Relaxed structures from a DFT study of C2H4 adsorbed on Si(111), with one H on each top Si atom

They can include metastable forms and reference structures, such as a clean host or a free molecule. Learned potentials proposed many of the starting structures, and made any amorphous part.

A slab (C2H22Si54), relaxed in r2SCAN+rVV10 with the first 27 atoms held:
78
Lattice="11.531 0 0 -5.7655 9.9862 0 0 0 31" pbc="T T F"
H 1.922 1.11 5
H 5.766 1.11 5
H 9.609 1.11 5
H 0 4.438 5
H 3.844 4.438 5
H 7.687 4.438 5
H -1.922 7.767 5
H 1.922 7.767 5
H 5.766 7.767 5
Si 1.922 1.11 6.496
Si 5.766 1.11 6.496
Si 9.609 1.11 6.496
Si 0 4.438 6.496
Si 3.844 4.438 6.496
Si 7.687 4.438 6.496
Si -1.922 7.767 6.496
Si 1.922 7.767 6.496
Si 5.766 7.767 6.496
Si 0 0 7.28
Si 3.844 0 7.28
Si 7.687 0 7.28
Si -1.922 3.329 7.28
Si 1.922 3.329 7.28
Si 5.766 3.329 7.28
Si -3.844 6.657 7.28
Si 0 6.657 7.28
Si 3.844 6.657 7.28
Si 0.001 -0.001 9.628
Si 3.844 0 9.629
Si 7.688 0 9.629
Si -1.922 3.329 9.629
Si 1.923 3.332 9.63
Si 5.766 3.329 9.629
Si -3.844 6.659 9.628
Si 0.003 6.657 9.63
Si 3.842 6.656 9.63
Si 0.002 2.218 10.412
Si 3.845 2.219 10.415
Si 7.688 2.219 10.416
Si -1.921 5.549 10.412
Si 1.922 5.548 10.43
Si 5.767 5.549 10.414
Si -3.842 8.877 10.417
Si 0.001 8.876 10.414
Si 3.846 8.876 10.413
Si 0.001 2.218 12.762
Si 3.846 2.221 12.766
Si 7.689 2.219 12.768
Si -1.922 5.548 12.762
Si 1.924 5.549 12.788
Si 5.767 5.549 12.764
Si -3.842 8.877 12.77
Si 0.003 8.877 12.765
Si 3.846 8.877 12.762
Si 1.924 1.112 13.528
Si 5.767 1.109 13.528
Si 9.612 1.109 13.527
Si -0.005 4.434 13.527
Si 3.852 4.437 13.535
Si 7.689 4.439 13.527
Si -1.917 7.766 13.528
Si 1.926 7.775 13.532
Si 5.767 7.767 13.529
H 1.922 1.116 15.024
H 5.766 1.108 15.024
H 9.615 1.108 15.022
H -0.039 4.412 15.021
H 3.876 4.428 15.028
H 7.691 4.441 15.023
H -1.915 7.762 15.024
H 1.933 7.803 15.026
H 5.763 7.765 15.024
H 0.391 6.151 16.738
H 1.65 4.035 16.783
C 2.014 4.924 17.285
C 1.337 6.063 17.26
H 2.961 4.836 17.806
H 1.701 6.953 17.761

A slab (C2H22Si54), relaxed in r2SCAN+rVV10 with the first 27 atoms held:
78
Lattice="11.531 0 0 -5.7655 9.9862 0 0 0 31" pbc="T T F"
H 1.922 1.11 5
H 5.766 1.11 5
H 9.609 1.11 5
H 0 4.438 5
H 3.844 4.438 5
H 7.687 4.438 5
H -1.922 7.767 5
H 1.922 7.767 5
H 5.766 7.767 5
Si 1.922 1.11 6.496
Si 5.766 1.11 6.496
Si 9.609 1.11 6.496
Si 0 4.438 6.496
Si 3.844 4.438 6.496
Si 7.687 4.438 6.496
Si -1.922 7.767 6.496
Si 1.922 7.767 6.496
Si 5.766 7.767 6.496
Si 0 0 7.28
Si 3.844 0 7.28
Si 7.687 0 7.28
Si -1.922 3.329 7.28
Si 1.922 3.329 7.28
Si 5.766 3.329 7.28
Si -3.844 6.657 7.28
Si 0 6.657 7.28
Si 3.844 6.657 7.28
Si 0 0.001 9.629
Si 3.844 0.001 9.63
Si 7.687 0 9.629
Si -1.922 3.328 9.629
Si 1.921 3.329 9.631
Si 5.765 3.328 9.629
Si -3.843 6.658 9.625
Si 0.001 6.657 9.63
Si 3.842 6.657 9.629
Si 0 2.219 10.419
Si 3.843 2.219 10.42
Si 7.688 2.218 10.416
Si -1.922 5.548 10.411
Si 1.922 5.547 10.421
Si 5.768 5.548 10.409
Si -3.843 8.876 10.412
Si 0.001 8.876 10.417
Si 3.844 8.876 10.416
Si 0 2.219 12.771
Si 3.843 2.218 12.774
Si 7.688 2.219 12.768
Si -1.922 5.548 12.76
Si 1.921 5.545 12.775
Si 5.769 5.549 12.757
Si -3.843 8.876 12.761
Si 0 8.875 12.769
Si 3.844 8.876 12.768
Si 1.921 1.104 13.532
Si 5.767 1.108 13.531
Si 9.61 1.108 13.531
Si -0.006 4.438 13.531
Si 3.852 4.441 13.525
Si 7.688 4.439 13.525
Si -1.923 7.765 13.526
Si 1.923 7.766 13.531
Si 5.768 7.765 13.525
H 1.917 1.084 15.025
H 5.769 1.108 15.028
H 9.609 1.108 15.027
H -0.029 4.445 15.024
H 7.687 4.444 15.021
H 3.887 4.46 15.019
H -1.925 7.762 15.022
H 1.924 7.769 15.028
H 5.771 7.761 15.021
H 2.197 4.971 16.732
H 3.349 2.795 16.752
C 2.409 2.946 17.271
C 1.79 4.117 17.261
H 2.001 2.09 17.797
H 0.85 4.269 17.779

A slab (C2H22Si54), relaxed in r2SCAN+rVV10 with the first 27 atoms held:
78
Lattice="11.531 0 0 -5.7655 9.9862 0 0 0 31" pbc="T T F"
H 1.922 1.11 5
H 5.766 1.11 5
H 9.609 1.11 5
H 0 4.438 5
H 3.844 4.438 5
H 7.687 4.438 5
H -1.922 7.767 5
H 1.922 7.767 5
H 5.766 7.767 5
Si 1.922 1.11 6.496
Si 5.766 1.11 6.496
Si 9.609 1.11 6.496
Si 0 4.438 6.496
Si 3.844 4.438 6.496
Si 7.687 4.438 6.496
Si -1.922 7.767 6.496
Si 1.922 7.767 6.496
Si 5.766 7.767 6.496
Si 0 0 7.28
Si 3.844 0 7.28
Si 7.687 0 7.28
Si -1.922 3.329 7.28
Si 1.922 3.329 7.28
Si 5.766 3.329 7.28
Si -3.844 6.657 7.28
Si 0 6.657 7.28
Si 3.844 6.657 7.28
Si 7.689 0 9.629
Si -1.922 3.328 9.627
Si 1.923 3.329 9.628
Si 5.768 3.329 9.628
Si -3.843 6.66 9.63
Si 0.001 6.657 9.628
Si 3.845 6.657 9.629
Si -5.762 9.984 9.63
Si -1.922 9.985 9.63
Si 0.001 2.219 10.411
Si 3.846 2.219 10.413
Si 7.689 2.218 10.417
Si -1.921 5.546 10.411
Si 1.924 5.547 10.416
Si 5.768 5.548 10.415
Si -3.841 8.876 10.429
Si 0.002 8.876 10.414
Si 3.846 8.876 10.415
Si 0 2.22 12.76
Si 3.847 2.22 12.763
Si 7.689 2.218 12.769
Si -1.919 5.545 12.76
Si 1.924 5.547 12.767
Si 5.769 5.547 12.766
Si -3.838 8.875 12.788
Si 0.003 8.874 12.763
Si 3.848 8.874 12.767
Si 1.923 1.118 13.525
Si 5.767 1.106 13.527
Si 9.614 1.108 13.527
Si 0.002 4.437 13.525
Si 3.848 4.438 13.528
Si 7.691 4.438 13.528
Si -1.911 7.758 13.53
Si 1.925 7.766 13.528
Si 5.767 7.763 13.536
H 5.764 1.106 15.023
H 9.619 1.109 15.024
H 1.919 1.16 15.019
H -0.001 4.435 15.021
H 3.848 4.434 15.024
H 7.694 4.441 15.024
H -1.887 7.735 15.023
H 1.923 7.768 15.024
H 5.751 7.75 15.03
H 3.394 0.106 16.693
H -4.812 9.78 16.82
C -2.812 9.262 17.234
C -4.125 9.094 17.302
H -2.125 8.575 17.714
H -4.565 8.263 17.841

A slab (C2H22Si54), relaxed in r2SCAN+rVV10 with the first 27 atoms held:
78
Lattice="11.531 0 0 -5.7655 9.9862 0 0 0 31" pbc="T T F"
H 1.922 1.11 5
H 5.766 1.11 5
H 9.609 1.11 5
H 0 4.438 5
H 3.844 4.438 5
H 7.687 4.438 5
H -1.922 7.767 5
H 1.922 7.767 5
H 5.766 7.767 5
Si 1.922 1.11 6.496
Si 5.766 1.11 6.496
Si 9.609 1.11 6.496
Si 0 4.438 6.496
Si 3.844 4.438 6.496
Si 7.687 4.438 6.496
Si -1.922 7.767 6.496
Si 1.922 7.767 6.496
Si 5.766 7.767 6.496
Si 0 0 7.28
Si 3.844 0 7.28
Si 7.687 0 7.28
Si -1.922 3.329 7.28
Si 1.922 3.329 7.28
Si 5.766 3.329 7.28
Si -3.844 6.657 7.28
Si 0 6.657 7.28
Si 3.844 6.657 7.28
Si 3.843 -0.001 9.63
Si 7.688 0 9.629
Si 1.922 3.329 9.629
Si 5.766 3.329 9.629
Si 9.608 3.328 9.627
Si -3.843 6.66 9.63
Si 0.001 6.657 9.629
Si 3.844 6.657 9.629
Si -5.763 9.985 9.63
Si -0.001 2.219 10.41
Si 3.845 2.219 10.415
Si 7.687 2.218 10.417
Si -1.922 5.546 10.411
Si 1.923 5.548 10.416
Si 5.767 5.548 10.416
Si -3.842 8.877 10.428
Si 0.001 8.876 10.415
Si 3.845 8.876 10.416
Si -0.001 2.22 12.758
Si 3.844 2.22 12.766
Si 7.686 2.218 12.77
Si -1.921 5.546 12.759
Si 1.923 5.548 12.768
Si 5.767 5.548 12.767
Si -3.839 8.878 12.785
Si 0.001 8.875 12.766
Si 3.846 8.876 12.767
Si 1.92 1.118 13.529
Si 5.764 1.107 13.531
Si 9.612 1.11 13.527
Si 0 4.437 13.524
Si 3.846 4.438 13.528
Si 7.69 4.438 13.527
Si -1.914 7.759 13.53
Si 1.924 7.767 13.528
Si 5.766 7.766 13.534
H 1.908 1.15 15.022
H 5.762 1.106 15.027
H 9.618 1.11 15.023
H -0.003 4.434 15.02
H 3.846 4.436 15.024
H 7.694 4.443 15.023
H -1.893 7.733 15.023
H 1.923 7.767 15.024
H 5.753 7.758 15.029
H -3.772 7.863 17.219
H -4.698 9.459 17.209
C -3.745 8.946 17.269
H 3.189 0.704 17.442
C -2.604 9.608 17.395
H -1.652 9.094 17.452

A slab (C2H22Si54), relaxed in r2SCAN+rVV10 with the first 27 atoms held:
78
Lattice="11.531 0 0 -5.7655 9.9862 0 0 0 31" pbc="T T F"
H 1.922 1.11 5
H 5.766 1.11 5
H 9.609 1.11 5
H 0 4.438 5
H 3.844 4.438 5
H 7.687 4.438 5
H -1.922 7.767 5
H 1.922 7.767 5
H 5.766 7.767 5
Si 1.922 1.11 6.496
Si 5.766 1.11 6.496
Si 9.609 1.11 6.496
Si 0 4.438 6.496
Si 3.844 4.438 6.496
Si 7.687 4.438 6.496
Si -1.922 7.767 6.496
Si 1.922 7.767 6.496
Si 5.766 7.767 6.496
Si 0 0 7.28
Si 3.844 0 7.28
Si 7.687 0 7.28
Si -1.922 3.329 7.28
Si 1.922 3.329 7.28
Si 5.766 3.329 7.28
Si -3.844 6.657 7.28
Si 0 6.657 7.28
Si 3.844 6.657 7.28
Si 3.845 0.005 9.631
Si 7.687 -0.001 9.629
Si 11.53 -0.001 9.628
Si 1.923 3.33 9.632
Si 5.764 3.327 9.628
Si 9.609 3.327 9.628
Si -3.842 6.659 9.622
Si 0.007 6.655 9.632
Si 3.841 6.655 9.63
Si 0.001 2.218 10.415
Si 3.843 2.223 10.428
Si 7.687 2.218 10.416
Si -1.921 5.549 10.405
Si 1.926 5.543 10.436
Si 5.769 5.549 10.399
Si -3.842 8.876 10.408
Si 0 8.875 10.417
Si 3.843 8.875 10.416
Si 5.761 5.542 12.741
Si -0.003 2.216 12.767
Si 3.84 2.237 12.785
Si 7.685 2.218 12.768
Si -1.926 5.548 12.751
Si 1.935 5.536 12.798
Si -3.844 8.873 12.756
Si -0.001 8.876 12.769
Si 3.842 8.873 12.768
Si 1.92 1.101 13.523
Si 5.761 1.11 13.53
Si 9.607 1.106 13.528
Si -0.013 4.437 13.523
Si 7.684 4.443 13.515
Si -1.923 7.764 13.522
Si 1.921 7.766 13.535
Si 5.768 7.759 13.514
Si 3.868 4.448 13.591
H 1.906 1.068 15.019
H 5.774 1.102 15.027
H 9.609 1.107 15.024
H -0.076 4.429 15.015
H 7.685 4.452 15.012
H -1.928 7.758 15.019
H 1.924 7.784 15.032
H 5.776 7.759 15.011
C 4.038 4.505 15.483
H 4.839 3.804 15.743
H 4.416 5.501 15.74
H 2.343 3.234 16.01
H 2.006 4.958 16.106
C 2.772 4.201 16.281
H 2.98 4.181 17.353
